Relaxed structures from a DFT study of Bi on Al's site at the 1/2⟨110⟩ edge dislocation in Al (Fm-3m)

They can include metastable forms and reference structures, such as a clean host or a free molecule. Learned potentials proposed many of the starting structures, and made any amorphous part.

The defect in the dipole's cell (Al743Bi), relaxed in PBEsol with the first 504 atoms held:
744
Lattice="44.2214 0 0 0.0733 27.8419 2.4589 0 0 9.8355" pbc="T T T"
Al 5.705 1.381 0.748
Al 17.616 1.38 0.744
Al 8.663 1.494 0.717
Al 11.652 1.538 0.703
Al 14.649 1.497 0.713
Al 44.054 1.094 0.795
Al 2.763 1.239 0.775
Al 20.571 1.227 0.774
Al 29.549 7.71 0.784
Al 32.38 7.662 0.786
Al 35.214 7.672 0.785
Al 38.047 7.735 0.78
Al 26.724 7.805 0.781
Al 40.875 7.838 0.775
Al 23.913 7.932 0.781
Al 43.688 7.966 0.775
Al 2.254 8.104 0.787
Al 21.132 8.079 0.795
Al 18.395 8.247 0.841
Al 4.997 8.258 0.827
Al 7.69 8.405 0.917
Al 15.707 8.394 0.939
Al 10.361 8.413 1.019
Al 13.035 8.398 1.031
Al 7.086 3.719 1.524
Al 16.238 3.718 1.517
Al 10.112 3.793 1.476
Al 13.195 3.79 1.47
Al 39.597 3.172 1.621
Al 25.085 3.265 1.61
Al 42.499 3.298 1.605
Al 1.188 3.435 1.587
Al 22.164 3.411 1.589
Al 4.118 3.578 1.564
Al 19.221 3.568 1.561
Al 30.992 10.008 1.591
Al 33.796 9.988 1.591
Al 36.602 10.023 1.591
Al 28.193 10.083 1.593
Al 39.405 10.11 1.591
Al 25.406 10.202 1.598
Al 42.198 10.234 1.595
Al 0.751 10.38 1.605
Al 22.637 10.352 1.61
Al 3.505 10.539 1.625
Al 19.889 10.521 1.634
Al 0.529 17.454 1.637
Al 3.306 17.599 1.646
Al 20.097 17.596 1.641
Al 6.101 17.719 1.649
Al 17.312 17.719 1.646
Al 8.904 17.8 1.65
Al 11.71 17.828 1.65
Al 14.514 17.8 1.649
Al 6.241 10.697 1.658
Al 17.155 10.689 1.668
Al 8.977 10.79 1.696
Al 11.7 10.8 1.716
Al 14.421 10.78 1.704
Al 11.655 6.036 2.095
Al 8.524 6.027 2.199
Al 14.783 6.018 2.173
Al 5.454 5.922 2.335
Al 17.883 5.912 2.322
Al 29.497 5.393 2.436
Al 35.23 5.352 2.439
Al 38.097 5.42 2.431
Al 26.625 5.492 2.425
Al 40.967 5.527 2.42
Al 23.745 5.62 2.411
Al 43.842 5.652 2.407
Al 2.512 5.784 2.388
Al 20.845 5.761 2.386
Al 40.745 12.508 2.413
Al 24.095 12.63 2.425
Al 43.51 12.657 2.426
Al 2.047 12.819 2.445
Al 21.346 12.799 2.448
Al 1.468 26.739 2.443
Al 22.008 26.727 2.445
Al 4.394 26.88 2.424
Al 19.069 26.879 2.423
Al 7.321 27.003 2.404
Al 16.133 27.007 2.401
Al 4.802 12.976 2.467
Al 18.598 12.964 2.473
Al 7.563 13.094 2.491
Al 10.326 13.146 2.512
Al 13.083 13.143 2.515
Al 15.841 13.085 2.497
Al 1.818 19.867 2.466
Al 4.633 19.992 2.464
Al 18.784 19.995 2.46
Al 7.463 20.091 2.46
Al 10.297 20.148 2.455
Al 13.13 20.15 2.454
Al 15.961 20.096 2.456
Al 42.76 26.595 2.463
Al 22.045 1.147 3.245
Al 1.297 1.166 3.244
Al 4.233 1.311 3.221
Al 19.095 1.305 3.219
Al 7.181 1.444 3.191
Al 16.135 1.446 3.186
Al 10.153 1.526 3.166
Al 13.155 1.528 3.164
Al 30.964 7.679 3.245
Al 33.797 7.66 3.245
Al 36.631 7.697 3.241
Al 28.135 7.753 3.241
Al 39.463 7.782 3.236
Al 25.316 7.866 3.239
Al 42.284 7.9 3.233
Al 0.865 8.034 3.237
Al 22.517 8.003 3.244
Al 42.077 14.936 3.246
Al 42.591 1.023 3.263
Al 3.632 8.179 3.261
Al 19.757 8.16 3.271
Al 6.349 8.34 3.325
Al 17.047 8.333 3.343
Al 0.611 15.098 3.266
Al 22.78 15.08 3.26
Al 20.027 15.244 3.281
Al 3.373 15.255 3.282
Al 6.145 15.385 3.292
Al 17.263 15.379 3.293
Al 8.927 15.467 3.3
Al 11.709 15.494 3.305
Al 14.488 15.464 3.302
Al 0.233 22.114 3.297
Al 3.112 22.243 3.283
Al 20.329 22.245 3.282
Al 5.983 22.359 3.272
Al 8.851 22.444 3.263
Al 14.583 22.448 3.261
Al 17.453 22.364 3.269
Al 11.717 22.477 3.258
Al 9.027 8.428 3.433
Al 11.697 8.394 3.499
Al 14.37 8.41 3.452
Al 11.652 3.796 3.923
Al 2.65 3.506 4.036
Al 20.697 3.488 4.035
Al 17.735 3.647 4
Al 5.596 3.651 4.005
Al 8.59 3.769 3.958
Al 14.726 3.768 3.95
Al 32.394 9.991 4.05
Al 35.199 9.999 4.049
Al 38.005 10.061 4.05
Al 41.047 3.233 4.072
Al 23.627 3.337 4.059
Al 43.952 3.366 4.055
Al 29.592 10.04 4.051
Al 26.798 10.138 4.054
Al 40.803 10.168 4.051
Al 24.019 10.274 4.062
Al 43.587 10.305 4.057
Al 21.261 10.434 4.079
Al 2.13 10.458 4.072
Al 4.874 10.62 4.099
Al 18.521 10.609 4.109
Al 15.787 10.747 4.146
Al 7.609 10.757 4.136
Al 43.371 17.377 4.088
Al 1.915 17.529 4.102
Al 21.483 17.522 4.095
Al 4.702 17.663 4.107
Al 18.706 17.662 4.103
Al 7.502 17.765 4.108
Al 10.307 17.821 4.109
Al 13.113 17.821 4.108
Al 15.914 17.766 4.107
Al 1.567 24.467 4.101
Al 4.472 24.598 4.084
Al 18.979 24.6 4.082
Al 7.372 24.71 4.068
Al 16.072 24.715 4.065
Al 10.271 24.779 4.057
Al 13.17 24.782 4.056
Al 10.341 10.801 4.169
Al 13.059 10.794 4.173
Al 10.096 6.039 4.586
Al 13.213 6.032 4.57
Al 6.968 5.985 4.738
Al 16.353 5.978 4.715
Al 19.376 5.836 4.822
Al 3.973 5.853 4.828
Al 11.724 27.094 4.846
Al 33.797 5.339 4.899
Al 28.062 5.438 4.89
Al 30.931 5.361 4.898
Al 36.663 5.38 4.894
Al 39.532 5.47 4.885
Al 25.187 5.554 4.878
Al 42.403 5.588 4.873
Al 1.063 5.718 4.858
Al 22.299 5.689 4.859
Al 39.358 12.445 4.867
Al 25.473 12.552 4.875
Al 42.129 12.58 4.878
Al 0.669 12.738 4.894
Al 22.72 12.714 4.894
Al 3.424 12.899 4.914
Al 19.973 12.884 4.919
Al 6.181 13.042 4.938
Al 17.221 13.032 4.944
Al 0.419 19.799 4.922
Al 3.223 19.931 4.925
Al 20.191 19.933 4.919
Al 6.047 20.046 4.921
Al 17.374 20.05 4.917
Al 8.88 20.126 4.916
Al 14.546 20.129 4.914
Al 11.713 20.156 4.913
Al 44.226 26.667 4.911
Al 2.931 26.811 4.892
Al 20.538 26.804 4.893
Al 5.857 26.946 4.872
Al 17.601 26.947 4.871
Al 8.787 27.05 4.854
Al 14.664 27.054 4.852
Al 8.945 13.128 4.961
Al 14.462 13.121 4.967
Al 11.705 13.151 4.976
Al 8.663 1.494 5.635
Al 11.652 1.538 5.621
Al 14.649 1.497 5.631
Al 44.054 1.094 5.713
Al 2.763 1.239 5.692
Al 20.571 1.227 5.692
Al 5.705 1.381 5.666
Al 17.616 1.38 5.662
Al 29.549 7.71 5.702
Al 32.38 7.662 5.704
Al 35.214 7.672 5.702
Al 38.047 7.735 5.698
Al 26.724 7.805 5.698
Al 40.875 7.838 5.693
Al 23.913 7.932 5.698
Al 43.688 7.966 5.693
Al 2.254 8.104 5.704
Al 21.132 8.079 5.712
Al 4.997 8.258 5.745
Al 43.454 15.017 5.716
Al 1.99 15.178 5.734
Al 21.405 15.164 5.73
Al 4.758 15.325 5.746
Al 18.647 15.317 5.747
Al 1.674 22.179 5.749
Al 4.548 22.304 5.736
Al 18.89 22.308 5.734
Al 7.418 22.407 5.726
Al 16.018 22.412 5.723
Al 10.284 22.468 5.719
Al 13.15 22.47 5.718
Al 18.395 8.247 5.759
Al 7.69 8.405 5.835
Al 7.536 15.433 5.756
Al 15.876 15.428 5.757
Al 10.318 15.488 5.762
Al 13.099 15.486 5.763
Al 10.361 8.413 5.937
Al 13.035 8.397 5.948
Al 15.707 8.394 5.856
Al 7.086 3.719 6.442
Al 16.238 3.718 6.435
Al 10.112 3.792 6.393
Al 13.195 3.789 6.388
Al 39.597 3.172 6.539
Al 25.085 3.265 6.528
Al 42.499 3.298 6.522
Al 1.188 3.435 6.505
Al 22.164 3.411 6.507
Al 4.118 3.578 6.481
Al 19.221 3.568 6.479
Al 30.992 10.008 6.509
Al 33.796 9.988 6.508
Al 36.602 10.023 6.508
Al 28.193 10.083 6.511
Al 39.405 10.11 6.509
Al 25.406 10.202 6.516
Al 42.198 10.234 6.512
Al 0.751 10.38 6.522
Al 22.637 10.352 6.528
Al 3.505 10.539 6.543
Al 20.435 24.532 6.55
Al 5.922 24.658 6.534
Al 17.525 24.662 6.532
Al 8.822 24.752 6.52
Al 11.72 24.79 6.514
Al 14.621 24.756 6.518
Al 19.889 10.521 6.552
Al 6.241 10.697 6.576
Al 17.155 10.689 6.586
Al 8.977 10.79 6.614
Al 11.7 10.8 6.634
Al 14.421 10.78 6.622
Al 0.529 17.454 6.555
Al 3.306 17.599 6.564
Al 20.097 17.596 6.559
Al 6.101 17.719 6.567
Al 17.312 17.719 6.564
Al 8.904 17.8 6.567
Al 11.71 17.828 6.567
Al 14.514 17.8 6.566
Al 0.112 24.398 6.568
Al 3.02 24.534 6.551
Al 11.655 6.036 7.013
Al 8.525 6.027 7.116
Al 14.782 6.018 7.09
Al 17.883 5.912 7.24
Al 38.097 5.42 7.349
Al 26.625 5.492 7.343
Al 40.967 5.527 7.338
Al 23.745 5.62 7.328
Al 43.842 5.652 7.325
Al 2.512 5.784 7.306
Al 20.845 5.761 7.304
Al 5.454 5.922 7.253
Al 40.745 12.508 7.331
Al 24.095 12.63 7.343
Al 43.51 12.657 7.344
Al 4.394 26.88 7.342
Al 19.069 26.879 7.341
Al 7.321 27.003 7.321
Al 16.133 27.007 7.319
Al 10.255 27.081 7.307
Al 13.195 27.084 7.307
Al 29.497 5.393 7.354
Al 35.23 5.352 7.356
Al 2.047 12.819 7.362
Al 21.346 12.799 7.365
Al 4.802 12.976 7.385
Al 18.598 12.964 7.391
Al 7.563 13.094 7.408
Al 10.326 13.146 7.43
Al 13.083 13.143 7.433
Al 15.841 13.085 7.415
Al 1.818 19.867 7.383
Al 4.633 19.992 7.382
Al 18.784 19.995 7.377
Al 7.463 20.091 7.377
Al 10.297 20.148 7.373
Al 13.13 20.15 7.372
Al 15.961 20.096 7.374
Al 42.76 26.595 7.38
Al 1.468 26.739 7.361
Al 22.008 26.727 7.363
Al 4.233 1.311 8.139
Al 19.095 1.305 8.136
Al 7.181 1.444 8.108
Al 16.135 1.446 8.104
Al 10.153 1.526 8.083
Al 13.154 1.528 8.081
Al 42.591 1.023 8.18
Al 22.045 1.147 8.163
Al 1.297 1.166 8.161
Al 30.964 7.68 8.162
Al 33.797 7.66 8.162
Al 36.631 7.697 8.159
Al 28.135 7.753 8.158
Al 39.463 7.782 8.153
Al 25.316 7.866 8.156
Al 42.284 7.9 8.15
Al 0.865 8.034 8.155
Al 22.518 8.003 8.161
Al 3.632 8.179 8.178
Al 19.757 8.159 8.188
Al 6.349 8.34 8.242
Al 42.077 14.936 8.164
Al 0.611 15.098 8.184
Al 22.78 15.08 8.178
Al 20.027 15.244 8.198
Al 3.373 15.255 8.199
Al 6.145 15.385 8.21
Al 17.263 15.379 8.211
Al 8.927 15.467 8.218
Al 11.709 15.494 8.223
Al 14.488 15.464 8.22
Al 0.233 22.114 8.215
Al 3.112 22.243 8.201
Al 20.329 22.245 8.2
Al 5.983 22.359 8.19
Al 8.851 22.444 8.18
Al 14.583 22.448 8.178
Al 17.453 22.364 8.187
Al 11.717 22.477 8.176
Al 17.047 8.334 8.26
Al 9.026 8.428 8.35
Al 11.697 8.394 8.416
Al 14.37 8.41 8.369
Al 11.652 3.796 8.841
Al 17.735 3.647 8.917
Al 5.597 3.651 8.922
Al 8.59 3.769 8.875
Al 14.726 3.768 8.867
Al 41.047 3.233 8.989
Al 23.627 3.337 8.976
Al 43.952 3.366 8.972
Al 2.649 3.506 8.953
Al 20.697 3.488 8.953
Al 29.592 10.04 8.968
Al 32.394 9.991 8.967
Al 35.199 9.999 8.967
Al 26.798 10.138 8.971
Al 38.005 10.061 8.967
Al 40.803 10.168 8.969
Al 24.019 10.274 8.979
Al 43.587 10.305 8.975
Al 21.261 10.434 8.996
Al 2.13 10.458 8.99
Al 4.874 10.62 9.017
Al 18.522 10.609 9.026
Al 43.371 17.377 9.005
Al 1.915 17.529 9.019
Al 21.483 17.522 9.012
Al 4.702 17.663 9.024
Al 18.706 17.662 9.021
Al 7.502 17.765 9.025
Al 10.307 17.821 9.026
Al 13.113 17.821 9.025
Al 15.914 17.766 9.024
Al 1.567 24.467 9.018
Al 4.472 24.598 9.001
Al 18.979 24.6 8.999
Al 7.372 24.71 8.985
Al 16.072 24.715 8.983
Al 10.271 24.779 8.975
Al 13.17 24.782 8.974
Al 15.787 10.747 9.063
Al 7.609 10.757 9.053
Al 10.341 10.801 9.086
Al 13.059 10.794 9.09
Al 10.095 6.039 9.503
Al 13.213 6.032 9.488
Al 16.352 5.978 9.631
Al 19.376 5.836 9.739
Al 3.973 5.853 9.745
Al 6.968 5.985 9.654
Al 33.797 5.339 9.816
Al 28.062 5.438 9.807
Al 30.931 5.361 9.815
Al 36.663 5.38 9.811
Al 39.532 5.47 9.802
Al 25.187 5.554 9.795
Al 42.403 5.588 9.79
Al 1.063 5.718 9.775
Al 22.299 5.689 9.777
Al 39.358 12.445 9.784
Al 25.473 12.552 9.792
Al 42.129 12.58 9.795
Al 0.669 12.738 9.811
Al 22.72 12.714 9.812
Al 3.424 12.899 9.832
Al 19.973 12.884 9.837
Al 0.419 19.799 9.839
Al 3.223 19.932 9.842
Al 20.191 19.933 9.836
Al 6.047 20.046 9.838
Al 17.374 20.05 9.834
Al 8.88 20.126 9.833
Al 14.546 20.129 9.831
Al 11.713 20.156 9.83
Al 44.226 26.667 9.828
Al 2.931 26.811 9.81
Al 20.538 26.804 9.81
Al 5.857 26.946 9.79
Al 17.601 26.948 9.788
Al 8.787 27.05 9.771
Al 11.724 27.094 9.764
Al 14.664 27.054 9.77
Al 6.181 13.042 9.855
Al 17.221 13.032 9.861
Al 8.945 13.128 9.878
Al 14.462 13.122 9.884
Al 11.705 13.151 9.893
Al 43.454 15.017 10.633
Al 21.405 15.164 10.648
Al 7.418 22.407 10.643
Al 16.018 22.412 10.64
Al 10.284 22.468 10.636
Al 13.15 22.47 10.635
Al 1.99 15.178 10.651
Al 4.758 15.325 10.664
Al 18.647 15.317 10.664
Al 7.536 15.433 10.673
Al 15.876 15.428 10.674
Al 10.318 15.488 10.68
Al 13.099 15.486 10.681
Al 1.674 22.179 10.666
Al 4.548 22.304 10.654
Al 18.89 22.308 10.651
Al 17.525 24.662 11.449
Al 8.822 24.751 11.437
Al 11.72 24.79 11.431
Al 14.621 24.756 11.435
Al 0.112 24.398 11.485
Al 3.02 24.534 11.468
Al 20.435 24.532 11.468
Al 5.922 24.658 11.452
Al 10.255 27.081 12.225
Al 13.195 27.084 12.224
Al 32.337 0.681 0.82
Al 35.267 0.731 0.813
Al 29.405 0.782 0.806
Al 38.212 0.845 0.817
Al 26.452 0.931 0.804
Al 41.138 0.964 0.811
Al 23.512 1.076 0.795
Al 30.905 3.04 1.622
Al 33.796 3.016 1.625
Al 28.002 3.138 1.614
Al 36.692 3.076 1.622
Al 31.047 16.934 1.558
Al 33.803 16.91 1.55
Al 36.52 17.021 1.585
Al 28.331 17.11 1.594
Al 39.249 17.152 1.608
Al 25.604 17.277 1.617
Al 41.991 17.3 1.624
Al 22.861 17.442 1.631
Al 32.444 19.154 2.293
Al 35.085 19.339 2.328
Al 32.365 5.341 2.438
Al 32.403 12.309 2.402
Al 35.193 12.317 2.405
Al 29.618 12.362 2.407
Al 37.974 12.391 2.407
Al 26.849 12.478 2.412
Al 29.797 19.387 2.36
Al 37.766 19.441 2.402
Al 27.102 19.553 2.425
Al 40.483 19.585 2.443
Al 24.366 19.716 2.452
Al 43.245 19.723 2.46
Al 21.589 19.861 2.46
Al 30.909 26.249 2.465
Al 33.885 26.215 2.475
Al 27.891 26.435 2.468
Al 36.905 26.36 2.485
Al 39.848 26.476 2.477
Al 24.938 26.584 2.46
Al 31.028 14.642 3.216
Al 33.798 14.616 3.212
Al 36.565 14.681 3.221
Al 28.267 14.756 3.226
Al 39.323 14.794 3.234
Al 25.522 14.912 3.243
Al 30.875 0.724 3.267
Al 33.798 0.696 3.271
Al 36.753 0.801 3.281
Al 27.915 0.869 3.271
Al 39.677 0.903 3.275
Al 24.98 1.003 3.262
Al 38.702 21.859 3.342
Al 26.071 21.967 3.314
Al 41.598 21.979 3.31
Al 23.187 22.107 3.294
Al 28.983 21.816 3.381
Bi 32.37 21.849 3.367
Al 35.748 21.751 3.449
Al 32.426 16.919 4.029
Al 29.691 17.019 4.039
Al 35.158 16.969 4.03
Al 32.35 3.023 4.081
Al 35.241 3.038 4.082
Al 29.458 3.083 4.077
Al 38.148 3.129 4.082
Al 26.543 3.206 4.072
Al 37.887 17.079 4.056
Al 26.968 17.192 4.066
Al 40.621 17.223 4.076
Al 24.234 17.359 4.084
Al 27.706 24.177 4.132
Al 39.989 24.204 4.13
Al 24.79 24.319 4.113
Al 42.893 24.331 4.117
Al 21.882 24.463 4.099
Al 34.145 24.027 4.241
Al 30.62 24.064 4.212
Al 37.071 24.091 4.152
Al 31.106 19.293 4.798
Al 33.781 19.302 4.775
Al 36.432 19.371 4.829
Al 31.011 12.33 4.866
Al 33.797 12.306 4.865
Al 28.235 12.418 4.869
Al 36.582 12.35 4.865
Al 28.452 19.472 4.857
Al 39.125 19.511 4.884
Al 25.737 19.636 4.899
Al 41.861 19.653 4.913
Al 22.981 19.79 4.917
Al 32.397 26.183 4.928
Al 29.342 26.387 4.944
Al 38.39 26.42 4.941
Al 26.402 26.514 4.925
Al 41.312 26.538 4.927
Al 23.467 26.657 4.91
Al 35.455 26.33 4.957
Al 32.338 0.707 5.717
Al 35.268 0.733 5.732
Al 29.403 0.784 5.725
Al 38.213 0.846 5.738
Al 26.45 0.932 5.726
Al 41.137 0.963 5.728
Al 23.512 1.075 5.713
Al 32.413 14.631 5.678
Al 29.651 14.705 5.682
Al 35.177 14.654 5.676
Al 37.944 14.732 5.686
Al 26.894 14.831 5.692
Al 40.699 14.863 5.7
Al 24.151 14.994 5.712
Al 21.752 22.176 5.745
Al 37.244 21.796 5.833
Al 27.519 21.89 5.79
Al 40.157 21.918 5.781
Al 24.625 22.037 5.761
Al 43.036 22.043 5.76
Al 30.586 21.747 6.016
Al 34.115 21.728 6.092
Al 30.905 3.04 6.542
Al 33.796 3.016 6.544
Al 28.003 3.137 6.534
Al 36.692 3.075 6.541
Al 31.066 17.001 6.494
Al 33.783 16.979 6.486
Al 36.522 17.014 6.503
Al 28.33 17.103 6.512
Al 39.252 17.15 6.526
Al 25.603 17.275 6.533
Al 41.992 17.299 6.543
Al 22.86 17.441 6.55
Al 32.365 23.901 6.614
Al 35.605 24.027 6.625
Al 29.177 24.092 6.606
Al 38.53 24.148 6.603
Al 26.25 24.25 6.585
Al 41.441 24.265 6.579
Al 23.336 24.39 6.565
Al 32.442 19.456 7.188
Al 32.403 12.309 7.324
Al 35.191 12.322 7.322
Al 29.62 12.367 7.324
Al 37.973 12.392 7.325
Al 26.85 12.48 7.33
Al 35.103 19.319 7.259
Al 29.778 19.37 7.295
Al 37.773 19.44 7.32
Al 27.096 19.553 7.341
Al 32.365 5.337 7.357
Al 40.486 19.585 7.362
Al 24.364 19.716 7.371
Al 43.245 19.723 7.378
Al 21.589 19.861 7.378
Al 33.91 26.227 7.368
Al 30.885 26.263 7.363
Al 27.882 26.439 7.396
Al 36.913 26.363 7.412
Al 39.848 26.477 7.393
Al 24.938 26.585 7.377
Al 33.796 14.634 8.128
Al 31.03 14.659 8.133
Al 36.563 14.684 8.138
Al 28.269 14.76 8.143
Al 30.874 0.725 8.19
Al 33.8 0.698 8.196
Al 36.74 0.786 8.194
Al 27.929 0.855 8.184
Al 39.675 0.903 8.194
Al 24.981 1.002 8.18
Al 39.323 14.794 8.152
Al 25.522 14.912 8.161
Al 26.065 21.968 8.231
Al 41.6 21.981 8.226
Al 23.186 22.108 8.21
Al 35.798 21.749 8.322
Al 28.954 21.81 8.271
Al 38.71 21.862 8.261
Al 32.367 21.779 8.605
Al 32.426 16.979 8.93
Al 32.35 3.014 9.006
Al 35.242 3.038 9.002
Al 29.457 3.082 8.996
Al 38.146 3.125 8.998
Al 26.545 3.202 8.988
Al 29.696 17.036 8.961
Al 35.154 16.979 8.951
Al 37.884 17.081 8.975
Al 26.97 17.192 8.983
Al 40.619 17.224 8.995
Al 24.236 17.359 9.002
Al 30.714 23.998 8.998
Al 34.055 23.965 9.005
Al 39.988 24.206 9.048
Al 24.792 24.32 9.032
Al 42.891 24.332 9.035
Al 21.883 24.463 9.018
Al 37.056 24.096 9.084
Al 27.725 24.178 9.063
Al 33.757 19.344 9.671
Al 31.127 19.36 9.697
Al 36.424 19.375 9.747
Al 31.01 12.328 9.78
Al 33.798 12.305 9.779
Al 36.585 12.345 9.782
Al 28.232 12.413 9.784
Al 28.451 19.469 9.777
Al 39.119 19.516 9.803
Al 25.738 19.638 9.818
Al 41.86 19.654 9.83
Al 22.982 19.79 9.835
Al 32.398 26.264 9.784
Al 29.391 26.352 9.844
Al 26.408 26.512 9.845
Al 41.309 26.537 9.845
Al 23.471 26.657 9.829
Al 35.405 26.297 9.857
Al 38.385 26.419 9.861
Al 32.413 14.622 10.579
Al 35.187 14.635 10.588
Al 29.641 14.686 10.593
Al 37.945 14.733 10.604
Al 26.894 14.833 10.61
Al 40.699 14.863 10.618
Al 24.15 14.994 10.629
Al 30.401 21.769 10.71
Al 27.501 21.894 10.712
Al 40.162 21.921 10.699
Al 24.62 22.039 10.679
Al 43.036 22.043 10.678
Al 21.752 22.176 10.664
Al 34.331 21.75 10.754
Al 37.254 21.805 10.757
Al 32.377 24.002 11.276
Al 29.237 24.106 11.523
Al 35.541 24.051 11.549
Al 38.519 24.147 11.519
Al 26.261 24.249 11.5
Al 41.44 24.267 11.498
Al 23.337 24.392 11.483
